Relaxed point defects in ScO (Pmmn)

Each is one defect in a periodic cell, named by the atoms that it adds and removes. Nearby atoms may have rearranged, and its site needn't be the most stable one. Unless it was free, the lattice is the bulk crystal's, which may come from another functional.

One interstitial F atom (FO36Sc36, net moment 1 μB), relaxed in r2SCAN with the lattice free:
73
Lattice="-0.0019 -0.0225 9.8418 10.3811 -0.0172 -0.002 -0.0179 10.2409 4.8974" pbc="T T T"
O 0.924 3.967 2.301
O 7.76 4.045 2.323
O 4.345 1.072 2.415
O 4.286 3.968 2.381
O 0.974 0.976 2.458
O 7.656 1.026 2.464
Sc 9.52 0.762 3.436
Sc 9.527 4.222 3.458
Sc 6.035 4.29 3.544
Sc 2.646 0.71 3.605
Sc 6.001 0.697 3.635
Sc 2.595 4.302 3.579
Sc 9.367 7.706 3.846
Sc 6.181 7.634 3.898
Sc 2.576 7.645 4.021
O 9.51 2.475 4.539
O 2.555 2.529 4.706
O 6.091 2.517 4.706
O 0.79 7.658 5.064
O 4.351 7.651 5.07
O 7.803 7.653 5.249
Sc 4.323 2.513 5.781
Sc 7.937 2.478 5.921
Sc 0.708 2.587 5.911
Sc 4.341 5.852 6.189
Sc 4.333 9.443 6.217
Sc 7.7 5.846 6.254
Sc 0.905 5.957 6.321
Sc 0.891 9.339 6.34
Sc 7.695 9.432 6.288
O 7.67 0.999 7.343
O 1.016 1.079 7.302
O 4.298 1.094 7.328
O 4.336 3.965 7.289
O 7.605 3.996 7.342
O 1.006 4.072 7.354
O 9.435 6.136 7.356
O 2.717 6.187 7.407
O 6.005 6.2 7.429
O 2.69 9.096 7.4
O 6.003 9.07 7.439
O 9.418 9.099 7.381
Sc 9.501 4.151 8.152
Sc 9.528 0.904 8.305
Sc 2.623 0.712 8.525
Sc 6.012 0.724 8.506
Sc 2.668 4.321 8.485
Sc 5.958 4.324 8.499
Sc 9.602 7.633 8.808
Sc 2.487 7.651 8.87
Sc 6.027 7.636 8.958
O 2.554 2.524 9.649
O 9.506 2.656 9.571
O 6.101 2.547 9.654
F 9.495 5.477 9.933
O 4.263 7.627 10.034
O 7.822 7.635 9.964
O 0.825 7.637 10.164
Sc 4.324 2.47 10.739
Sc 0.758 2.34 10.824
Sc 7.886 2.413 10.853
Sc 4.285 5.811 11.149
Sc 4.279 9.451 11.147
Sc 0.918 5.831 11.192
Sc 0.906 9.459 11.181
Sc 7.769 6.017 11.337
Sc 7.731 9.31 11.291
O 5.931 6.134 12.317
O 2.571 6.178 12.345
O 9.593 9.193 12.323
O 9.653 6.13 12.432
O 2.594 9.077 12.365
O 5.9 9.115 12.355
